Relaxed structures from a DFT study of an O vacancy in amorphous In-Ga-Zn oxide (In:Ga:Zn = 1:2:1)

They can include metastable forms and reference structures, such as a clean host or a free molecule. Learned potentials proposed many of the starting structures, and made any amorphous part.

A periodic cell (Ga36In18O98Zn18), relaxed in r2SCAN:
170
Lattice="12.8074 0 0 0 12.8074 0 0 0 12.8074" pbc="T T T"
Zn 2.5 9.722 0.004
O 2.651 11.741 0.001
O 10.122 0.117 0.205
Ga 12.498 8.479 0.184
O 4.065 8.463 0.258
O 8.579 2.58 0.352
Zn 5.894 9.427 0.45
O 11.434 10.017 0.441
Ga 1.333 5.568 0.456
In 4.692 6.156 0.644
O 6.881 6.509 0.636
Ga 8.383 12.215 0.558
O 8.539 10.359 0.734
O 5.583 11.368 0.698
O 0.382 12.599 0.73
O 2.619 1.903 0.793
Ga 11.074 5.596 0.854
O 5.642 1.63 1.184
O 11.215 7.442 1.178
Zn 11.831 1.238 1.416
O 1.093 9.24 1.36
O 2.726 6.13 1.499
Ga 1.99 0.394 1.609
O 12.726 5.111 1.551
In 4.192 3.039 1.653
O 9.562 5.045 1.725
Ga 9.188 3.224 1.955
In 12.474 10.832 2.027
O 5.282 4.753 2.126
Zn 8.083 6.306 2.051
O 7.85 0.025 2.173
O 6.573 8.943 2.196
Ga 8.257 9.574 2.394
In 2.536 8.004 2.496
In 5.7 12.61 2.452
O 10.716 2.427 2.588
O 3.436 12.64 2.649
O 11.252 12.442 2.787
O 0.719 1.266 2.857
O 9.041 7.913 2.942
Ga 10.901 7.826 2.968
O 7.914 3.006 3.232
Zn 9.405 12.641 3.331
Zn 0.361 5.624 3.377
O 3.342 9.752 3.354
O 3.243 2.881 3.523
O 4.475 7.199 3.532
O 11.522 9.467 3.462
O 0.94 11.508 3.641
Ga 5.508 5.607 3.701
O 8.99 10.642 3.754
Ga 1.467 2.602 3.897
O 7.354 5.865 3.89
In 5.297 9.11 3.865
Ga 2.758 11.417 3.877
O 6.159 11.063 4.029
Ga 12.494 0.025 4.135
O 0.201 3.879 4.144
O 11.583 6.57 4.102
O 1.641 6.913 4.106
O 5.761 1.05 4.232
Ga 11.349 3.042 4.209
Ga 7.434 1.742 4.504
Zn 8.286 4.319 4.66
O 10.171 4.271 4.916
Zn 8.312 7.281 4.855
O 8.844 0.652 5.015
Zn 3.239 6.344 5.046
Ga 10.662 10.165 4.961
O 11.841 1.487 5.111
In 3.983 1.704 5.163
O 4.64 5.032 5.198
O 7.028 8.673 5.174
Ga 7.729 10.471 5.155
O 3.567 12.269 5.373
O 1.836 1.798 5.513
O 11.573 11.687 5.534
O 7.2 3.115 5.822
Ga 11.033 5.697 5.784
Zn 5.265 11.553 5.763
In 0.336 7.479 5.945
O 4.686 9.483 6.041
O 1.452 9.306 6.055
O 9.683 6.957 6.173
O 9.234 9.873 6.16
O 11.624 9.122 6.332
In 10.499 0.611 6.528
O 6.958 11.376 6.569
O 1.125 11.997 6.713
Ga 3.084 9.017 6.82
Ga 0.099 10.481 6.77
Ga 0.894 1.03 6.903
O 4.536 2.628 6.923
In 5.706 4.366 6.904
O 3.33 7.17 6.861
O 6.8 6.193 6.976
O 11.755 4.544 7.055
In 6.176 8.201 7.09
Ga 9.883 8.504 7.241
Zn 2.963 12.011 7.259
Zn 7.718 2.383 7.543
O 9.643 2.245 7.611
O 12.178 1.147 7.849
Zn 3.024 3.123 8.038
O 1.901 4.717 8.037
Ga 7.849 11.992 8.001
O 9.641 12.204 8.036
O 2.33 1.274 8.056
Ga 3.161 6.064 8.326
O 8.026 8.091 8.275
O 3.034 10.169 8.263
O 4.68 12.233 8.269
Zn 10.407 3.813 8.364
Ga 0.119 4.864 8.409
Ga 7.957 6.046 8.448
O 7.319 4.036 8.516
O 4.606 4.994 8.639
O 0.132 10.083 8.679
O 7.421 0.861 8.766
O 9.726 5.616 8.767
O 5.272 8.793 8.848
O 10.386 8.72 8.992
Ga 5.041 10.615 9.096
Zn 9.463 1.095 9.225
O 12.546 6.403 9.317
O 7.038 11.025 9.429
In 3.588 0.726 9.6
O 12.156 3.556 9.622
Ga 1.743 10.457 9.561
Zn 12.479 1.481 9.682
O 2.928 7.026 9.837
Ga 11.553 9.888 9.947
In 8.184 9.313 10.033
O 3.505 2.816 10.05
In 10.612 6.834 10.241
O 2.153 12.104 10.155
Ga 7.835 3.91 10.312
Zn 6.636 0.059 10.36
O 9.313 2.893 10.444
O 7.601 5.774 10.361
In 1.028 7.471 10.471
O 10.762 0.775 10.599
In 4.829 4.398 10.669
In 4.424 8.269 10.811
O 9.91 10.577 10.824
O 4.503 10.453 10.866
O 1.952 9.297 10.961
O 12.482 11.366 11.027
O 0.915 1.389 11.149
O 11.94 8.439 11.105
O 4.915 0.445 11.165
O 6.463 3.195 11.328
Ga 12.092 3.918 11.449
O 5.196 6.358 11.4
O 9.065 7.823 11.444
O 6.593 8.723 11.457
Ga 10.871 11.997 11.602
Ga 7.225 6.969 11.724
Ga 1.111 12.415 11.72
In 2.318 2.799 11.787
O 1.045 4.429 11.829
O 11.057 5.417 11.824
O 7.627 0.392 11.975
Ga 9.91 1.911 11.967
Ga 4.412 11.799 12.171
O 0.901 7.151 12.491
Zn 9.809 9.279 12.514
O 3.849 4.179 12.582
Ga 6.857 1.972 12.701
O 11.448 2.677 12.658

A periodic cell (Ga36In18O98Zn18), relaxed in HSE06:
170
Lattice="12.8074 0 0 0 12.8074 0 0 0 12.8074" pbc="T T T"
Zn 2.507 9.695 0.001
O 10.111 0.119 0.169
O 4.089 8.454 0.215
Ga 12.506 8.465 0.194
O 8.579 2.572 0.352
Zn 5.887 9.427 0.449
Ga 1.337 5.575 0.462
O 11.457 9.995 0.458
Ga 8.385 12.217 0.549
In 4.689 6.161 0.634
O 6.877 6.518 0.633
O 8.551 10.363 0.731
O 5.566 11.369 0.698
O 0.396 12.594 0.736
O 2.633 1.895 0.797
Ga 11.083 5.598 0.859
O 5.645 1.644 1.191
O 11.225 7.435 1.191
Zn 11.833 1.234 1.413
O 1.106 9.216 1.374
O 2.731 6.173 1.482
Ga 1.99 0.396 1.615
O 12.735 5.126 1.557
In 4.195 3.042 1.656
O 9.562 5.04 1.704
Ga 9.19 3.224 1.948
Zn 8.088 6.304 2.045
In 12.479 10.828 2.028
O 5.255 4.772 2.127
O 7.845 0.011 2.163
O 6.573 8.959 2.199
Ga 8.255 9.585 2.388
In 5.699 12.612 2.443
In 2.521 8 2.536
O 10.723 2.443 2.573
O 3.434 12.619 2.638
O 11.249 12.439 2.768
O 0.721 1.263 2.857
O 9.044 7.924 2.93
Ga 10.902 7.836 2.97
O 7.923 3.003 3.229
Zn 9.396 12.635 3.336
Zn 0.35 5.621 3.397
O 3.341 9.742 3.37
O 3.243 2.86 3.52
O 4.48 7.21 3.549
O 11.511 9.475 3.464
O 0.938 11.512 3.631
Ga 5.513 5.621 3.697
O 8.979 10.643 3.753
Ga 1.469 2.587 3.903
O 7.359 5.869 3.889
In 5.3 9.113 3.864
Ga 2.756 11.413 3.874
O 6.153 11.057 4.025
Ga 12.479 0.022 4.123
O 0.208 3.865 4.14
O 11.566 6.566 4.094
O 1.649 6.898 4.115
O 5.758 1.05 4.223
Ga 11.351 3.044 4.198
Ga 7.427 1.748 4.501
Zn 8.287 4.313 4.654
Zn 8.323 7.304 4.832
O 10.176 4.271 4.908
O 8.844 0.673 5.008
Ga 10.676 10.176 4.971
O 11.831 1.489 5.091
Zn 3.251 6.345 5.064
In 3.986 1.703 5.16
O 4.663 5.044 5.199
O 7.025 8.676 5.179
Ga 7.731 10.467 5.154
O 3.57 12.263 5.369
O 1.841 1.777 5.509
O 11.562 11.71 5.518
O 7.193 3.12 5.819
Ga 11.024 5.707 5.77
Zn 5.266 11.532 5.753
In 0.353 7.471 5.984
O 1.466 9.291 6.085
O 4.693 9.465 6.051
O 9.24 9.856 6.145
O 9.684 6.967 6.169
O 11.634 9.145 6.338
In 10.505 0.63 6.52
O 6.968 11.381 6.558
O 1.121 11.987 6.727
Ga 3.1 9.003 6.843
Ga 0.121 10.465 6.793
Ga 0.909 1.019 6.908
O 4.527 2.65 6.897
In 5.701 4.374 6.91
O 3.312 7.157 6.881
O 6.773 6.202 7.023
O 11.745 4.58 7.06
In 6.196 8.211 7.095
Ga 9.899 8.508 7.239
Zn 2.969 12.005 7.256
Zn 7.724 2.396 7.541
O 9.647 2.26 7.602
O 12.191 1.165 7.834
Ga 7.845 11.997 7.994
O 9.632 12.227 8.008
O 2.349 1.268 8.051
Zn 3.041 3.124 8.06
O 1.896 4.716 8.062
Ga 3.156 6.056 8.348
O 8.029 8.098 8.285
O 3.034 10.167 8.269
O 4.676 12.226 8.284
Zn 10.407 3.831 8.357
Ga 0.116 4.882 8.407
O 7.311 4.04 8.518
Ga 7.952 6.057 8.469
O 4.579 4.955 8.656
O 0.135 10.084 8.693
O 7.417 0.86 8.757
O 9.716 5.627 8.788
O 5.272 8.796 8.836
O 10.397 8.716 8.987
Ga 5.039 10.612 9.103
Zn 9.453 1.108 9.205
O 12.553 6.408 9.336
O 7.048 11.018 9.42
In 3.572 0.711 9.609
O 12.159 3.573 9.624
Ga 1.748 10.452 9.566
Zn 12.479 1.5 9.677
O 2.929 7.057 9.833
In 8.186 9.31 10.031
Ga 11.56 9.877 9.957
O 3.497 2.791 10.078
In 10.618 6.839 10.245
O 2.143 12.1 10.155
Ga 7.819 3.911 10.311
Zn 6.633 0.058 10.352
O 9.29 2.893 10.447
O 7.599 5.771 10.37
In 1.031 7.479 10.474
O 10.754 0.796 10.575
In 4.813 4.375 10.689
In 4.458 8.249 10.802
O 9.91 10.577 10.811
O 4.498 10.43 10.864
O 1.903 9.306 10.972
O 12.465 11.375 11.03
O 4.905 0.415 11.149
O 0.923 1.378 11.147
O 11.929 8.433 11.115
O 6.455 3.196 11.334
Ga 12.097 3.932 11.449
O 5.189 6.332 11.398
O 9.069 7.831 11.434
O 6.604 8.709 11.44
Ga 10.853 12.021 11.555
Ga 7.241 6.969 11.729
Ga 1.107 12.405 11.724
In 2.307 2.786 11.804
O 11.065 5.424 11.83
O 1.047 4.413 11.857
O 7.606 0.388 11.979
Ga 9.908 1.924 11.957
Ga 4.401 11.782 12.165
O 0.89 7.139 12.478
Zn 9.828 9.296 12.504
O 11.45 2.677 12.637
O 3.835 4.174 12.593
Ga 6.858 1.97 12.704
O 2.646 11.72 12.793
